Relaxed point defects in Ge2As2Se5 (P-3m1)

Each is one defect in a periodic cell, named by the atoms that it adds and removes. Nearby atoms may have rearranged, and its site needn't be the most stable one. Unless it was free, the lattice is the bulk crystal's, which may come from another functional.

One Se vacancy (As14Ge14Se34, charge -2), loosely relaxed in r2SCAN+rVV10:
62
Lattice="7.6965 6.6653 0 -1.9241 9.998 0 0 0 15.8355" pbc="T T T"
Se 2.091 9.997 0.008
Ge 3.781 8.86 1.628
Ge 0.031 2.239 1.742
Ge 1.923 5.494 1.717
Ge 5.78 5.453 1.745
Ge -0.043 8.677 1.7
Ge 1.982 12.123 1.728
Ge 5.721 12.187 1.735
Se 3.878 11.095 3.146
Se 0.071 4.418 3.235
Se 3.924 4.451 3.246
Se 1.931 7.767 3.157
Se 0.084 11.136 3.163
Se 5.77 14.429 3.203
Se 6.343 7.698 3.916
As 1.691 2.938 4.905
As 3.772 6.349 5.2
As 2.002 9.855 5.233
As -0.014 6.764 5.306
As 5.743 9.761 5.257
As 3.854 13.312 5.291
As -0.14 1.54 6.003
Se 1.869 5.521 6.485
Se 0.168 8.931 6.509
Se 1.934 12.058 6.456
Se 5.547 5.339 6.602
Se 3.91 8.831 6.591
Se 5.862 12.448 6.654
Se -0.026 4.454 9.236
Se 5.819 7.845 9.189
Se -0.092 11.235 9.195
Se 5.802 14.632 9.236
Se 3.661 4.428 9.302
Se 1.939 7.801 9.337
Se 3.895 11.113 9.283
As 1.817 3.281 10.6
As 7.679 6.714 10.569
As 5.755 9.948 10.551
As 3.642 6.467 10.729
As -0.123 6.765 10.706
As 1.98 9.858 10.83
As 3.825 13.177 10.922
Se 1.924 5.619 12.432
Se 0.04 8.928 12.398
Se 3.843 8.946 12.425
Se 2.024 12.238 12.446
Se 5.794 12.313 12.399
Se 5.777 5.555 12.491
Se -0.007 2.257 12.559
Ge 3.849 4.481 14.113
Ge 1.903 7.703 14.12
Ge 3.86 10.996 14.082
Ge -0.14 11.125 14.09
Ge -0.029 4.296 14.184
Ge 5.761 7.676 14.171
Ge 5.747 14.47 14.159
Se 0.068 0.064 15.65
Se 3.845 6.672 15.685
Se 5.828 10.036 15.707
Se 1.892 3.318 15.768
Se 0.047 6.74 15.774
Se 3.916 13.525 15.821

One As vacancy (As13Ge14Se35, charge -3), loosely relaxed in r2SCAN+rVV10:
62
Lattice="7.6965 6.6653 0 -1.9241 9.998 0 0 0 15.8355" pbc="T T T"
Ge -0.008 2.206 1.734
Ge 1.934 5.537 1.703
Ge 5.777 5.555 1.743
Ge 0.001 8.862 1.759
Ge 3.96 8.87 1.789
Ge 1.866 12.122 1.762
Ge 5.732 12.289 1.772
Se 0.019 4.417 3.249
Se 3.859 11.094 3.194
Se 3.873 4.445 3.253
Se 1.916 7.749 3.255
Se 5.811 7.779 3.257
Se 0.021 11.073 3.255
Se 5.754 14.433 3.265
As 1.782 3.265 5.12
As 0.066 6.798 5.148
As 3.935 6.488 5.155
As 1.896 9.925 5.156
As 5.857 9.973 5.173
As 3.855 13.389 5.182
Se -0.004 2.28 6.438
Se 0.114 8.855 6.449
Se 1.987 5.535 6.461
Se 5.729 5.454 6.472
Se 3.95 8.845 6.476
Se 1.883 12.126 6.482
Se 5.791 12.278 6.499
Se 5.752 7.785 9.328
Se -0.044 11.125 9.345
Se 3.816 11.132 9.348
Se 5.739 14.493 9.33
Se -0.024 4.513 9.365
Se 3.789 4.45 9.369
Se 1.919 7.777 9.359
As 0.012 0.03 10.767
As 1.932 3.379 10.799
As 0.01 6.678 10.777
As 3.848 6.701 10.769
As 1.919 10.027 10.786
As 5.757 10.029 10.795
As 3.86 13.366 10.784
Se -0.022 2.243 12.491
Se 5.775 5.543 12.486
Se 1.922 5.566 12.486
Se 0.018 8.922 12.481
Se 3.862 8.903 12.478
Se 1.933 12.23 12.475
Se 5.772 12.226 12.476
Ge -0.003 4.444 14.191
Ge 3.857 4.468 14.181
Ge 1.9 7.792 14.202
Ge 5.775 7.806 14.161
Ge -0.006 11.112 14.175
Ge 3.835 11.124 14.194
Ge 5.747 14.459 14.179
Se 1.915 3.353 15.758
Se 3.842 6.645 15.757
Se 0.022 6.672 15.761
Se -1.914 9.99 15.769
Se 1.898 10.022 15.768
Se 5.755 9.96 15.771
Se 3.885 13.344 15.755

One Ge vacancy (As14Ge13Se35, charge -2), relaxed in r2SCAN+rVV10:
62
Lattice="7.6965 6.6653 0 -1.9241 9.998 0 0 0 15.8355" pbc="T T T"
Se 3.849 13.337 0.007
Ge 1.891 5.511 1.699
Ge 5.81 5.541 1.711
Ge 3.872 8.846 1.661
Ge -0.014 8.887 1.673
Ge 1.943 12.224 1.694
Ge 5.766 12.193 1.686
Se 3.862 11.116 3.248
Se 5.766 14.441 3.249
Se 3.853 4.421 3.262
Se 0.029 4.458 3.317
Se 1.913 7.766 3.262
Se 5.743 7.773 3.32
Se -0.017 11.086 3.318
As 1.671 10.042 4.889
As 0.054 6.391 4.959
As 4.063 6.788 4.955
As 3.833 13.272 5.024
As 1.944 3.37 5.138
As 5.726 9.926 5.124
As -1.87 9.953 5.111
Se 5.828 5.518 6.434
Se 0.016 8.975 6.424
Se 1.946 12.235 6.433
Se 5.773 12.165 6.436
Se 0.023 2.202 6.467
Se 1.882 5.475 6.471
Se 3.986 8.823 6.455
Se 1.871 7.824 9.343
Se -0.075 4.487 9.38
Se 3.818 4.478 9.371
Se 5.752 7.751 9.394
Se 3.821 11.143 9.382
Se 0.014 11.185 9.382
Se 5.745 14.466 9.383
As 1.997 3.305 10.818
As 0.005 6.685 10.773
As 3.901 6.696 10.776
As 7.613 6.674 10.837
As 1.871 10.029 10.783
As 5.799 10.125 10.805
As 3.85 13.34 10.788
Se 0.007 2.235 12.535
Se 5.809 5.597 12.476
Se 0.006 8.907 12.526
Se 5.773 12.201 12.482
Se 1.911 12.257 12.497
Se 1.917 5.581 12.554
Se 3.838 8.901 12.551
Ge 1.94 7.8 14.128
Ge -0.002 4.461 14.16
Ge 5.745 7.792 14.165
Ge -0.007 11.125 14.177
Ge 3.722 4.407 14.262
Ge 3.955 11.058 14.269
Ge 5.779 14.573 14.293
Se 0.002 0.013 15.816
Se 1.925 3.336 15.817
Se 0 6.662 15.827
Se 3.859 6.691 15.818
Se 1.914 10.008 15.813
Se 5.792 9.993 15.821

One interstitial Se atom (As14Ge14Se36, charge -2), relaxed in r2SCAN+rVV10:
64
Lattice="7.6965 6.6653 0 -1.9241 9.998 0 0 0 15.8355" pbc="T T T"
Ge 5.96 5.721 1.429
Ge 5.857 12.516 1.391
Ge 2.014 5.646 1.545
Ge 0.224 9.089 1.466
Ge 0.028 2.274 1.645
Ge 1.837 12.238 1.718
Ge 3.863 8.875 1.776
Se 6.024 14.648 2.662
Se 1.916 7.738 3.087
Se -0.046 11.102 3.109
Se 3.733 4.412 3.213
Se 5.775 7.716 3.162
Se -0.067 4.408 3.259
Se 3.772 10.985 3.293
As 1.92 3.651 4.743
Se 4.604 13.783 4.82
As 2.138 10.109 4.875
As 3.728 6.739 5.147
As 6.006 9.805 5.071
As -0.738 6.66 5.324
As 7.312 6.396 5.439
Se -0.013 2.043 6.445
Se 1.945 5.533 6.357
Se 3.706 8.878 6.386
Se 1.839 12.008 6.459
Se -0.354 8.725 6.613
Se 5.376 6.023 6.917
Se 6.006 11.641 6.901
As 3.888 13.192 7.058
Se 0.128 4.434 9.345
Se 3.81 4.447 9.318
Se 1.933 7.798 9.256
Se 5.793 8 9.342
Se -0.026 11.164 9.282
Se 5.689 14.489 9.307
Se 3.872 11.112 9.359
As 0.154 0.221 10.739
As 0.191 6.803 10.747
As 3.891 6.907 10.682
As 5.937 10.132 10.721
As 2.02 10.216 10.723
As 2.059 3.533 10.755
As 4.015 13.539 10.807
Se 1.966 5.63 12.382
Se 0.031 8.94 12.395
Se 3.861 8.917 12.409
Se 0.047 2.238 12.473
Se 5.771 5.587 12.463
Se 1.978 12.205 12.461
Se 5.848 12.339 12.466
Ge 2.037 7.961 14.034
Ge 0.189 11.233 14.038
Ge 5.824 14.557 13.978
Ge 3.919 4.589 14.081
Ge 5.901 7.951 14.06
Ge 3.998 11.241 14.069
Ge 0.031 4.496 14.196
Se 5.813 10.014 15.612
Se 2.075 10.05 15.561
Se -0.01 0.049 15.681
Se 1.925 3.28 15.705
Se 3.767 6.628 15.675
Se -0.007 6.656 15.672
Se 3.877 13.346 15.653

One interstitial As atom (As15Ge14Se35, charge +3), loosely relaxed in r2SCAN+rVV10:
64
Lattice="7.6965 6.6653 0 -1.9241 9.998 0 0 0 15.8355" pbc="T T T"
Se 1.943 3.335 0.02
Se -0.015 6.646 0.045
Se 3.843 6.669 0.006
Ge 1.922 12.246 1.609
Ge 5.838 12.18 1.612
Ge 0.006 2.2 1.676
Ge 1.916 5.527 1.687
Ge 5.782 5.523 1.659
Ge 3.774 8.835 1.662
Ge 0.001 8.868 1.651
Se 5.759 7.758 3.228
Se 0.02 11.104 3.224
Se 5.781 14.412 3.212
Se -0.008 4.439 3.278
Se 3.861 4.405 3.281
Se 1.946 7.77 3.285
Se 3.846 11.081 3.335
As -1.899 9.973 4.749
As 2.048 3.329 5.004
As -0.056 6.483 5.046
As 3.749 6.717 5.001
As 2.001 10.035 5.009
As 5.683 9.952 5
As 3.865 13.239 4.998
Se 0.07 2.17 6.345
Se 5.862 5.531 6.339
Se 1.958 5.524 6.431
Se -0.026 8.867 6.373
Se 5.801 12.14 6.448
Se 1.992 12.21 6.448
Se 3.842 8.875 6.454
As -1.898 9.99 7.928
Se -0.024 4.522 9.381
Se 3.781 4.452 9.379
Se 1.938 7.789 9.376
Se 3.817 11.133 9.401
Se 5.805 7.791 9.457
Se -0.092 11.127 9.485
Se 5.71 14.501 9.482
As 1.894 3.44 10.828
As 3.779 6.631 10.821
As 0.093 6.718 10.832
As 2.027 9.933 10.837
As 5.827 10.174 10.788
As 3.701 13.319 10.834
As 7.661 6.688 11.089
Se 1.928 5.577 12.487
Se 3.829 8.892 12.538
Se 5.784 12.223 12.55
Se 1.918 12.257 12.543
Se -0.008 2.25 12.617
Se 5.756 5.559 12.603
Se 0.017 8.901 12.601
Ge 3.855 11.14 14.141
Ge 3.846 4.414 14.229
Ge -0.072 4.479 14.215
Ge 1.994 7.828 14.172
Ge 5.772 7.792 14.185
Ge -0.019 11.137 14.184
Ge 5.761 14.457 14.159
Se 0.003 0.001 15.829
Se 1.934 9.99 15.82
Se 5.793 10.017 15.783
Se 3.834 13.325 15.807

One interstitial Ge atom (As14Ge15Se35, charge +4), loosely relaxed in r2SCAN+rVV10:
64
Lattice="7.6965 6.6653 0 -1.9241 9.998 0 0 0 15.8355" pbc="T T T"
Se 1.917 3.293 0.031
Se -0.041 6.609 0.038
Se 5.75 9.927 0.006
Se 3.831 13.266 0.047
Se 5.753 16.618 0.041
Se 3.816 6.571 0.072
Se 1.93 9.939 0.096
Ge 5.811 5.58 1.525
Ge 1.953 5.548 1.587
Ge 3.836 8.91 1.607
Ge 5.782 12.243 1.615
Ge 1.9 12.267 1.598
Ge 0.01 2.123 1.676
Ge 0.131 8.938 1.658
Se -0.046 11.047 3.247
Se 3.81 4.363 3.343
Se 5.774 7.699 3.338
Se 3.792 11.03 3.317
Se -0.028 4.378 3.373
Se 1.901 7.697 3.359
Se 5.746 14.341 3.357
As 2.088 3.394 4.895
As 7.544 6.749 4.918
As 5.518 10.078 4.869
As 0.011 6.331 4.967
As 1.887 9.792 4.99
As 4.07 13.496 4.95
As 3.81 6.663 5.104
Se 1.955 5.432 6.444
Se 5.838 5.506 6.429
Se 3.799 8.832 6.437
Se 5.769 12.11 6.418
Se -0.102 2.054 6.545
Se 0.076 8.784 6.534
Se 1.869 12.108 6.553
Ge -0.067 11.022 7.363
Se -0.01 4.543 9.326
Se 5.706 7.714 9.349
Se 3.768 4.534 9.376
Se 1.942 7.827 9.376
Se 3.89 11.074 9.354
Se 5.723 14.469 9.372
Se -0.063 11.167 9.692
As 0.057 6.876 10.729
As 5.852 10.177 10.67
As 1.949 3.699 10.8
As 7.485 6.675 10.805
As 3.882 6.752 10.766
As 3.906 13.459 10.812
As 2.215 10.015 10.88
Se 5.749 5.51 12.524
Se 5.756 12.227 12.519
Se -0.011 2.191 12.621
Se 1.899 5.583 12.603
Se 0.019 8.877 12.593
Se 3.859 8.895 12.562
Se 1.931 12.231 12.574
Ge 0.037 11.203 13.987
Ge 1.964 7.893 14.111
Ge 3.898 11.221 14.09
Ge 5.848 14.466 14.095
Ge -0.005 4.499 14.177
Ge 3.807 4.489 14.18
Ge 5.894 7.875 14.199

One interstitial Ge atom (As14Ge15Se35, charge +2), loosely relaxed in r2SCAN+rVV10:
64
Lattice="7.6965 6.6653 0 -1.9241 9.998 0 0 0 15.8355" pbc="T T T"
Se 1.941 3.34 0.013
Se -0.005 6.651 0.03
Se 3.843 6.664 0.006
Ge 1.934 12.237 1.625
Ge 5.817 12.175 1.62
Ge 0.007 2.201 1.668
Ge 1.922 5.53 1.678
Ge 5.781 5.532 1.651
Ge 3.785 8.846 1.655
Ge 0.003 8.868 1.659
Se 5.765 7.755 3.237
Se 0.009 11.099 3.237
Se 5.784 14.42 3.225
Se -0.004 4.433 3.268
Se 3.861 4.411 3.273
Se 1.937 7.768 3.279
Se 3.85 11.083 3.301
As -1.912 9.968 4.751
As 2.002 3.33 5
As -0.034 6.524 5.033
As 3.773 6.687 5.009
As 1.987 10.003 5.013
As 5.714 9.976 5.004
As 3.841 13.246 4.993
Se 0.055 2.209 6.349
Se 5.819 5.519 6.341
Se 1.961 5.526 6.435
Se 0.014 8.85 6.359
Se 3.861 8.87 6.446
Se 1.975 12.203 6.44
Se 5.803 12.155 6.438
Ge -1.915 9.993 7.92
Se -0.023 4.505 9.393
Se 3.798 4.458 9.39
Se 1.916 7.792 9.387
Se 3.815 11.136 9.4
Se 5.767 7.805 9.472
Se -0.042 11.147 9.485
Se 5.721 14.454 9.48
As 1.924 3.418 10.829
As 0.058 6.692 10.827
As 3.786 6.659 10.821
As 1.996 9.972 10.824
As 5.804 10.135 10.801
As 3.759 13.329 10.83
As 7.673 6.692 11.084
Se 1.926 5.579 12.526
Se 3.838 8.894 12.548
Se -0.008 2.241 12.604
Se 5.766 5.563 12.592
Se 0.014 8.904 12.594
Se 1.916 12.249 12.556
Se 5.78 12.228 12.561
Ge 3.848 11.134 14.15
Ge 3.834 4.42 14.21
Ge -0.05 4.484 14.212
Ge 1.982 7.814 14.175
Ge 5.769 7.793 14.173
Ge -0.011 11.128 14.182
Ge 5.762 14.462 14.168
Se -1.922 9.999 15.832
Se 1.934 9.996 15.825
Se 5.784 10.01 15.798
Se 3.838 13.32 15.815

One interstitial Ge atom (As14Ge15Se35, charge +3, atomic moments summing to 0.7 μB), relaxed in r2SCAN+rVV10:
64
Lattice="7.6965 6.6653 0 -1.9241 9.998 0 0 0 15.8355" pbc="T T T"
Se 1.89 3.238 0.02
Se -0.042 6.549 0.024
Se 3.818 6.543 0.045
Se 5.756 9.884 0.015
Se 3.807 13.224 0.049
Se 5.74 16.554 0.002
Se 1.924 9.912 0.069
Ge 5.806 5.586 1.55
Ge 1.949 5.58 1.597
Ge 3.865 8.949 1.615
Ge 0.078 8.98 1.65
Ge 5.789 12.25 1.631
Ge 1.915 12.258 1.624
Ge 0.024 2.247 1.708
Se -0.055 10.994 3.237
Se -0.032 4.326 3.289
Se 3.808 4.341 3.314
Se 1.899 7.657 3.32
Se 5.759 7.66 3.31
Se 3.784 11.015 3.281
Se 5.754 14.307 3.332
As 2.051 3.48 4.885
As 7.539 6.703 4.924
As 5.619 10.115 4.9
As 0.052 6.516 4.996
As 3.83 6.738 5.027
As 1.912 9.878 4.993
As 4.028 13.484 4.983
Se 1.948 5.425 6.423
Se 5.832 5.465 6.434
Se 3.812 8.822 6.415
Se 5.787 12.116 6.408
Se -0.147 2.026 6.483
Se 0.051 8.687 6.482
Se 1.91 12.053 6.502
Ge -0.084 11.001 7.384
Se -0.003 4.507 9.352
Se 3.769 4.498 9.379
Se 5.698 7.714 9.365
Se 1.931 7.81 9.382
Se 3.894 11.074 9.374
Se 5.747 14.471 9.37
Se -0.079 11.189 9.75
As 5.869 10.22 10.714
As 1.951 3.691 10.832
As 3.871 6.788 10.754
As 0.052 6.906 10.757
As 3.92 13.509 10.794
As 7.488 6.743 10.852
As 2.225 10.071 10.896
Se 5.733 5.491 12.549
Se 5.76 12.198 12.51
Se -0.023 2.157 12.605
Se 1.897 5.582 12.627
Se 0.001 8.863 12.585
Se 3.856 8.874 12.566
Se 1.947 12.197 12.579
Ge 0.048 11.221 14.045
Ge 1.959 7.9 14.122
Ge 3.896 11.226 14.107
Ge 5.834 14.511 14.119
Ge 0 4.531 14.179
Ge 3.836 4.511 14.205
Ge 5.882 7.867 14.199

Se in place of one As atom (As13Ge14Se36, charge +1), relaxed in r2SCAN+rVV10:
63
Lattice="7.6965 6.6653 0 -1.9241 9.998 0 0 0 15.8355" pbc="T T T"
Se 3.889 6.706 0.002
Se 1.929 10.011 0.03
Se 5.781 10.011 0.044
Se 3.806 13.286 0.077
Ge 0.027 2.254 1.646
Ge 5.716 5.501 1.641
Ge 0.031 8.835 1.643
Ge 3.803 8.879 1.644
Ge 1.985 12.158 1.628
Ge 5.712 12.141 1.686
Ge 1.879 5.517 1.778
Se 1.91 7.763 3.247
Se 3.85 11.095 3.207
Se 0.017 4.412 3.261
Se 3.843 4.444 3.301
Se 5.751 7.763 3.27
Se -0.067 11.04 3.332
Se 5.76 14.378 3.263
Se 7.61 6.593 4.679
As 1.822 3.264 5.112
As 3.856 6.528 5.07
As 0.019 6.656 5.137
As 3.737 13.256 5.071
As 1.908 9.869 5.152
As 5.79 9.983 5.21
Se 5.724 5.467 6.386
Se -0.017 2.293 6.515
Se 1.956 5.503 6.478
Se 0.145 8.781 6.502
Se 3.922 8.87 6.527
Se 1.904 12.164 6.495
Se 5.807 12.236 6.505
Se 0.006 4.516 9.384
Se 3.852 4.488 9.366
Se 1.917 7.845 9.381
Se 5.768 7.778 9.391
Se -0.056 11.166 9.353
Se 3.818 11.154 9.366
Se 5.776 14.483 9.379
As 1.898 3.358 10.718
As 2.022 10.035 10.745
As 0.009 0.064 10.752
As 3.936 6.686 10.803
As 0.034 6.786 10.758
As 5.826 10.077 10.809
As 3.833 13.388 10.776
Se 0.011 2.262 12.515
Se 5.765 5.593 12.531
Se 3.861 8.936 12.513
Se 5.774 12.231 12.531
Se 1.93 5.58 12.573
Se 0.006 8.901 12.582
Se 1.946 12.264 12.573
Ge 0.019 4.476 14.142
Ge 3.827 4.474 14.109
Ge 1.919 7.754 14.116
Ge 3.854 11.151 14.062
Ge 5.864 14.495 14.139
Ge 5.761 7.766 14.225
Ge -0.028 11.174 14.19
Se 1.924 3.323 15.822
Se 0.001 6.68 15.806
Se 7.692 6.67 15.799

Se in place of one Ge atom (As14Ge13Se36, charge +2), relaxed in r2SCAN+rVV10:
63
Lattice="7.6965 6.6653 0 -1.9241 9.998 0 0 0 15.8355" pbc="T T T"
Se 1.881 3.317 0.035
Se 0.042 2.183 1.551
Ge 1.933 5.546 1.709
Ge 5.751 5.522 1.683
Ge 0.024 8.852 1.701
Ge 3.851 8.863 1.681
Ge 1.947 12.182 1.69
Ge 5.768 12.203 1.689
Se 5.808 7.773 3.248
Se 3.86 4.448 3.306
Se 0.003 4.458 3.31
Se 1.926 7.772 3.287
Se 0.024 11.1 3.272
Se 3.851 11.103 3.301
Se 5.79 14.426 3.293
As -0.033 6.659 5.031
As 1.927 3.302 5.054
As 3.835 6.583 5.095
As 1.95 9.951 5.086
As 5.781 9.97 5.066
As 3.852 13.282 5.061
As 5.756 16.638 5.069
Se 0.034 2.21 6.464
Se 1.984 5.53 6.457
Se 5.815 5.549 6.465
Se 0.033 8.867 6.468
Se 3.856 8.89 6.479
Se 1.956 12.198 6.451
Se 5.814 12.196 6.456
Se -0.032 4.481 9.372
Se 3.82 4.474 9.38
Se 1.902 7.787 9.372
Se 5.746 7.827 9.352
Se -0.047 11.131 9.37
Se 3.792 11.146 9.358
Se 5.748 14.468 9.358
As -1.878 10.035 10.724
As 1.879 3.397 10.782
As -0.009 6.7 10.764
As 3.821 6.682 10.763
As 1.954 10.028 10.759
As 5.768 9.967 10.784
As 3.836 13.349 10.761
Se -0.011 2.258 12.537
Se 1.935 5.567 12.533
Se 3.857 8.922 12.547
Se 5.726 5.536 12.606
Se -0.018 8.904 12.56
Se 1.944 12.226 12.556
Se 5.771 12.262 12.584
Ge 0 4.473 14.134
Ge 3.882 4.482 14.11
Ge 5.742 7.781 14.143
Ge 0.001 11.103 14.133
Ge 1.911 7.79 14.189
Ge 3.813 11.137 14.151
Ge 5.791 14.42 14.15
Se 0.006 6.693 15.832
Se 3.848 6.664 15.833
Se -1.919 9.973 15.81
Se 1.938 10.014 15.82
Se 5.769 10.005 15.824
Se 3.857 13.329 15.82

As in place of one Se atom (As15Ge14Se34, charge -1), loosely relaxed in r2SCAN+rVV10:
63
Lattice="7.6965 6.6653 0 -1.9241 9.998 0 0 0 15.8355" pbc="T T T"
Ge 0.001 2.197 1.681
Ge 1.923 5.513 1.693
Ge 5.752 5.523 1.721
Ge -0.016 8.869 1.683
Ge 3.872 8.875 1.679
Ge 1.939 12.179 1.72
Ge 5.774 12.217 1.72
Se 3.892 4.459 3.239
Se 3.817 11.111 3.245
Se 5.781 14.384 3.237
Se 0.013 4.427 3.278
Se 1.935 7.761 3.283
Se 5.777 7.767 3.284
Se -0.003 11.089 3.281
As -0.011 6.643 5.044
As 3.845 6.597 5.042
As 1.944 9.976 5.052
As 3.852 13.287 5.054
As 0.006 0.072 5.19
As 1.813 3.245 5.168
As 5.845 9.894 5.2
Se 1.948 5.521 6.46
Se 5.794 5.534 6.479
Se 3.885 8.849 6.475
Se 0.049 8.88 6.475
Se 1.971 12.177 6.461
Se 5.822 12.199 6.464
As 0.023 2.196 6.591
Se -0.017 4.486 9.35
Se 3.822 4.473 9.355
Se 1.9 7.804 9.359
Se 5.733 7.805 9.351
Se -0.018 11.138 9.353
Se 3.823 11.14 9.353
Se 5.747 14.479 9.352
As 0.014 0.019 10.771
As 1.925 3.367 10.766
As 0.006 6.694 10.778
As 3.851 6.693 10.766
As 1.938 10.028 10.771
As 5.771 10.02 10.773
As 3.856 13.362 10.783
Se 0.002 2.242 12.505
Se 1.922 5.577 12.511
Se 5.778 5.568 12.505
Se 0.006 8.911 12.506
Se 3.858 8.903 12.508
Se 1.939 12.243 12.503
Se 5.775 12.238 12.507
Ge 0.005 4.455 14.154
Ge 3.849 4.456 14.162
Ge 1.918 7.784 14.18
Ge 5.766 7.807 14.156
Ge -0.014 11.117 14.164
Ge 3.838 11.127 14.152
Ge 5.763 14.456 14.162
Se 1.915 3.346 15.796
Se 0.002 6.671 15.8
Se 3.849 6.676 15.797
Se -1.89 10.011 15.788
Se 1.926 10.007 15.8
Se 5.776 9.978 15.798
Se 3.851 13.339 15.802

Ge in place of one Se atom (As14Ge15Se34, charge -2), loosely relaxed in r2SCAN+rVV10:
63
Lattice="7.6965 6.6653 0 -1.9241 9.998 0 0 0 15.8355" pbc="T T T"
Ge 1.816 5.451 1.648
Ge 3.948 8.868 1.636
Ge -0.014 2.083 1.704
Ge 5.693 5.567 1.749
Ge -0.052 8.871 1.713
Ge 1.881 12.069 1.789
Ge 5.699 12.158 1.794
Se -0.017 4.474 3.238
Se 5.811 7.788 3.179
Se 0.018 11.099 3.228
Se 5.805 14.419 3.247
Se 3.861 4.508 3.271
Se 3.817 11.136 3.264
Se 1.956 7.805 3.36
As -0.132 6.6 4.875
As 3.776 6.437 5.018
As 1.952 9.771 5.093
As 3.763 13.245 5.107
As 1.832 3.212 5.399
As 5.821 9.879 5.43
As -0.009 0.095 5.464
Se 2.003 5.507 6.45
Se 0.037 8.851 6.494
Se 5.82 12.21 6.462
Se 1.982 12.281 6.535
Se 5.848 5.522 6.565
Se 3.856 8.913 6.574
Ge 0.027 2.227 6.976
Se 0.041 11.203 9.242
Se 0.082 4.542 9.253
Se 3.865 4.545 9.319
Se 1.892 7.839 9.295
Se 5.658 7.843 9.263
Se 3.888 11.196 9.313
Se 5.798 14.499 9.339
As 1.839 9.989 10.649
As 1.915 3.362 10.687
As 0.046 6.578 10.744
As 3.863 6.649 10.661
As 5.643 9.898 10.729
As 3.858 13.269 10.805
As 5.799 16.492 10.807
Se 5.854 5.639 12.447
Se 0.043 8.993 12.414
Se 3.928 8.976 12.444
Se 0.054 2.298 12.498
Se 1.916 5.623 12.496
Se 1.971 12.308 12.473
Se 5.785 12.29 12.468
Ge 0.041 4.399 14.059
Ge 5.744 7.854 14.082
Ge -0.043 11.074 14.116
Ge 5.694 14.375 14.149
Ge 3.842 4.362 14.152
Ge 3.84 11.095 14.184
Ge 1.878 7.717 14.306
Se 1.969 3.451 15.747
Se 3.884 13.411 15.709
Se 0.076 0.076 15.793
Se 0.049 6.745 15.774
Se 3.89 6.764 15.779
Se 5.787 10.036 15.786
Se 1.942 10.091 15.793

As in place of one Ge atom (As33Ge31Se80, charge +1), relaxed in r2SCAN+rVV10:
144
Lattice="15.3929 0 0 7.6965 13.3307 0 0 0 15.8355" pbc="T T T"
Se 3.797 0.082 0.003
Se 11.511 0.052 0.009
Se 15.335 0.098 0.041
Se 9.605 3.345 0.005
Se 5.737 3.363 0.018
Se 13.429 3.387 0.032
Se 15.337 6.733 0.018
Se 17.228 3.369 0.073
As 15.455 2.104 1.611
Ge 3.867 2.155 1.618
Ge 7.674 2.193 1.635
Ge 5.795 5.463 1.64
Ge 19.275 8.797 1.603
Ge 17.301 12.134 1.581
Ge 11.515 2.227 1.676
Ge 13.489 5.44 1.65
Ge 7.694 8.825 1.734
Ge 11.529 8.803 1.713
Ge 15.375 8.814 1.727
Ge 9.637 12.154 1.653
Ge 21.14 12.191 1.741
Ge 9.596 5.506 1.843
Ge 17.306 5.456 1.765
Ge 13.468 12.114 1.753
Se 13.465 1.137 3.315
Se 1.854 1.164 3.251
Se 5.74 1.154 3.307
Se 9.587 1.183 3.34
Se 3.817 4.5 3.311
Se 7.655 4.503 3.289
Se 11.493 4.472 3.293
Se 15.353 4.495 3.275
Se 5.728 7.843 3.27
Se 9.595 7.813 3.255
Se 13.43 7.835 3.316
Se 17.275 7.826 3.32
Se 7.665 11.145 3.309
Se 11.502 11.149 3.281
Se 15.344 11.155 3.293
Se 19.173 11.169 3.319
As 15.232 0.003 5.011
As 9.636 3.144 4.989
As 15.441 6.558 5.043
As 13.514 9.822 5.043
As 5.739 9.921 5.033
As 19.175 13.179 5.041
As 5.76 3.118 5.065
As 1.922 3.23 5.062
As 3.89 6.527 5.053
As 17.348 9.863 5.077
As 11.543 13.155 5.106
As 15.358 13.214 5.113
As 13.38 3.312 5.183
As 7.669 6.584 5.153
As 11.453 6.651 5.212
As 9.533 10.009 5.159
Se 17.306 5.574 6.446
Se 21.107 12.273 6.444
Se 3.783 2.242 6.461
Se 7.641 2.215 6.464
Se 11.487 2.288 6.491
Se 15.33 2.262 6.472
Se 5.76 5.619 6.49
Se 13.422 5.583 6.499
Se 9.537 5.683 6.546
Se 11.528 8.902 6.495
Se 15.369 8.876 6.48
Se 19.206 8.942 6.469
Se 7.622 8.976 6.483
Se 9.615 12.209 6.469
Se 13.424 12.26 6.511
Se 17.272 12.255 6.498
Se 1.898 1.142 9.322
Se 5.749 1.177 9.343
Se 9.614 1.167 9.333
Se 15.403 4.442 9.332
Se 3.837 4.488 9.341
Se 7.673 4.514 9.345
Se 11.538 4.464 9.342
Se 13.471 1.145 9.363
Se 13.499 7.732 9.357
Se 5.727 7.839 9.356
Se 9.603 7.83 9.391
Se 17.312 7.767 9.36
Se 11.545 11.132 9.375
Se 7.671 11.162 9.361
Se 15.4 11.152 9.362
Se 19.26 11.16 9.369
As 1.982 3.264 10.645
As 5.848 3.263 10.741
As 9.754 3.26 10.725
As 11.72 6.549 10.733
As 7.814 6.616 10.692
As 15.494 6.618 10.674
As 3.883 6.661 10.697
As 5.833 9.98 10.731
As 7.784 13.234 10.746
As 11.669 13.247 10.714
As 13.58 3.206 10.813
As 9.75 9.911 10.843
As 13.639 10.009 10.781
As 15.545 13.298 10.758
As 19.366 13.253 10.756
As 17.391 10.017 10.899
Se 3.839 2.251 12.545
Se 7.675 2.252 12.526
Se 11.531 2.276 12.52
Se 15.355 2.274 12.54
Se 11.527 8.937 12.541
Se 19.2 8.944 12.54
Se 15.398 8.95 12.506
Se 13.45 12.237 12.484
Se 17.289 12.244 12.47
Se 21.135 12.28 12.528
Se 5.747 5.586 12.592
Se 9.595 5.589 12.561
Se 13.45 5.594 12.568
Se 17.311 5.572 12.584
Se 7.677 8.961 12.568
Se 9.6 12.276 12.551
Ge 3.932 4.408 14.015
Ge 2.033 1.054 14.149
Ge 5.851 1.099 14.088
Ge 13.491 1.082 14.088
Ge 7.75 4.446 14.09
Ge 11.592 4.435 14.086
Ge 15.431 4.411 14.121
Ge 17.393 7.694 14.093
Ge 7.782 11.023 14.103
Ge 11.605 11.033 14.127
Ge 15.435 11.062 14.13
Ge 5.829 7.723 14.223
Ge 9.675 7.738 14.167
Ge 19.287 11.072 14.205
Ge 9.631 1.132 14.308
Ge 13.491 7.72 14.289
Se 7.672 0.074 15.821
Se 7.655 6.711 15.822
Se 11.523 6.74 15.807
Se 19.205 6.737 15.819
Se 9.576 10.071 15.814
Se 13.446 10.085 15.819
Se 17.268 10.087 15.83
Se 21.107 10.078 15.833
